Relaxed crystal structures

Li2MgSi (P63mc), relaxed in r2SCAN:
{"group": "P6_3mc", "cell": {"a": 4.461, "c": 7.956}, "sites": [["Si", "2b", "1/3", "2/3", 0.25], ["Mg", "2b", "1/3", "2/3", 0.5914], ["Li", "2b", "1/3", "2/3", 0.9222], ["Li", "2a", 0, 0, 0.2757]]}

NaLiMgSi (F-43m), relaxed in r2SCAN:
{"group": "F-43m", "cell": {"a": 6.608}, "sites": [["Si", "4a", 0, 0, 0], ["Mg", "4c", 0.25, 0.25, 0.25], ["Li", "4d", 0.75, 0.75, 0.75], ["Na", "4b", 0.5, 0.5, 0.5]]}

Li2BaMg2Si2 (R-3m), relaxed in r2SCAN:
{"group": "R-3m", "cell": {"a": 4.565, "c": 26.169}, "sites": [["Ba", "3a", 0, 0, 0], ["Si", "6c", 0, 0, 0.2411], ["Mg", "6c", 0, 0, 0.1358], ["Li", "6c", 0, 0, 0.4304]]}

MgOsSi (I4mm), relaxed in r2SCAN:
{"group": "I4mm", "cell": {"a": 3.099, "c": 9.084}, "sites": [["Os", "2a", 0, 0, 0], ["Mg", "2a", 0, 0, 0.3097], ["Si", "2a", 0, 0, 0.6188]]}

MgOsSi (Fdd2), relaxed in r2SCAN:
{"group": "Fdd2", "cell": {"a": 8.859, "b": 4.712, "c": 8.015}, "sites": [["Os", "8a", 0, 0, 0], ["Mg", "8a", 0, 0, 0.339], ["Si", "8a", 0, 0, 0.6789]]}

Na2MgSi (P4/nmm), relaxed in r2SCAN:
{"group": "P4/nmm", "origin": 2, "cell": {"a": 4.784, "c": 7.257}, "sites": [["Mg", "2a", 0.75, 0.25, 0], ["Na", "2b", 0.75, 0.25, 0.5], ["Si", "2c", 0.25, 0.25, 0.2152], ["Na", "2c", 0.25, 0.25, 0.7494]]}
